Relaxed crystal structures

YFeRhSi2 (I-4m2), relaxed in r2SCAN+rVV10:
{"group": "I-4m2", "cell": {"a": 4.002, "c": 9.642}, "sites": [["Y", "2a", 0, 0, 0], ["Fe", "2c", 0, 0.5, 0.25], ["Rh", "2d", 0, 0.5, 0.75], ["Si", "4e", 0, 0, 0.3709]]}

LaRh2Si2 (I4/mmm), relaxed in r2SCAN+rVV10:
{"group": "I4/mmm", "cell": {"a": 4.11, "c": 10.324}, "sites": [["La", "2a", 0, 0, 0], ["Rh", "4d", 0, 0.5, 0.25], ["Si", "4e", 0, 0, 0.3704]]}

BaLaRh2Si2 (P4mm), relaxed in r2SCAN+rVV10:
{"group": "P4mm", "cell": {"a": 4.064, "c": 9.121}, "sites": [["La", "1a", 0, 0, 0.278], ["Ba", "1b", 0.5, 0.5, 0.6785], ["Rh", "2c", 0.5, 0, 0.0019], ["Si", "1b", 0.5, 0.5, 0.1379], ["Si", "1a", 0, 0, 0.8652]]}

SrLaRh2Si2 (P4/nmm), relaxed in r2SCAN+rVV10:
{"group": "P4/nmm", "origin": 2, "cell": {"a": 4.064, "c": 16.641}, "sites": [["La", "2c", 0.25, 0.25, 0.85], ["Sr", "2c", 0.25, 0.25, 0.34], ["Rh", "2a", 0.75, 0.25, 0], ["Rh", "2b", 0.75, 0.25, 0.5], ["Si", "2c", 0.25, 0.25, 0.0781], ["Si", "2c", 0.25, 0.25, 0.5739]]}

CaLaRh2Si2 (P4/nmm), relaxed in r2SCAN+rVV10:
{"group": "P4/nmm", "origin": 2, "cell": {"a": 4.102, "c": 14.344}, "sites": [["La", "2c", 0.25, 0.25, 0.8299], ["Ca", "2c", 0.25, 0.25, 0.3422], ["Rh", "2a", 0.75, 0.25, 0], ["Rh", "2b", 0.75, 0.25, 0.5], ["Si", "2c", 0.25, 0.25, 0.0913], ["Si", "2c", 0.25, 0.25, 0.5892]]}

BaLa2Rh3Si3 (Pmmn), relaxed in r2SCAN+rVV10:
{"group": "Pmmn", "origin": 2, "cell": {"a": 12.309, "b": 4.099, "c": 7.92}, "sites": [["Ba", "2a", 0.25, 0.25, 0.6534], ["La", "4f", 0.5809, 0.25, 0.6939], ["Rh", "2b", 0.75, 0.25, -0.0006], ["Rh", "4f", 0.0833, 0.25, -0.0001], ["Si", "2a", 0.25, 0.25, 0.1626], ["Si", "4f", 0.5831, 0.25, 0.1602]]}

SrLa2Rh3Si3 (Pmmn), relaxed in r2SCAN+rVV10:
{"group": "Pmmn", "origin": 2, "cell": {"a": 12.359, "b": 4.114, "c": 7.454}, "sites": [["Sr", "2a", 0.25, 0.25, 0.6687], ["La", "4f", 0.5814, 0.25, 0.6765], ["Rh", "2b", 0.75, 0.25, 0.0001], ["Rh", "4f", 0.0829, 0.25, -0.0003], ["Si", "2a", 0.25, 0.25, 0.1713], ["Si", "4f", 0.583, 0.25, 0.1734]]}

Ba2LaRh3Si3 (Pmmn), relaxed in r2SCAN+rVV10:
{"group": "Pmmn", "origin": 2, "cell": {"a": 12.211, "b": 4.078, "c": 9.353}, "sites": [["La", "2a", 0.25, 0.25, 0.7315], ["Ba", "4f", 0.5862, 0.25, 0.6869], ["Rh", "2b", 0.75, 0.25, 0.0002], ["Rh", "4f", 0.0826, 0.25, -0.0012], ["Si", "2a", 0.25, 0.25, 0.1285], ["Si", "4f", 0.5839, 0.25, 0.1327]]}

BaLaRh2Si2 (Pmma), relaxed in r2SCAN+rVV10:
{"group": "Pmma", "cell": {"a": 5.79, "b": 6.87, "c": 6.696}, "sites": [["Ba", "2e", 0.25, 0, 0.6336], ["La", "2f", 0.25, 0.5, 0.688], ["Rh", "4g", 0, 0.2724, 0], ["Si", "2e", 0.25, 0, 0.1193], ["Si", "2f", 0.25, 0.5, 0.1877]]}

BaLaRh2Si2 (Pmma), relaxed in r2SCAN+rVV10:
{"group": "Pmma", "cell": {"a": 5.757, "b": 5.745, "c": 9.054}, "sites": [["Ba", "2e", 0.25, 0, 0.6737], ["La", "2f", 0.25, 0.5, 0.2731], ["Rh", "4g", 0, 0.2454, 0], ["Si", "2e", 0.25, 0, 0.1439], ["Si", "2f", 0.25, 0.5, 0.8671]]}

YRhSi (Pnma), relaxed in r2SCAN+rVV10:
{"group": "Pnma", "cell": {"a": 6.876, "b": 4.22, "c": 7.37}, "sites": [["Y", "4c", 0, 0.25, 0.6901], ["Rh", "4c", 0.1524, 0.25, 0.0685], ["Si", "4c", 0.2972, 0.25, 0.3967]]}
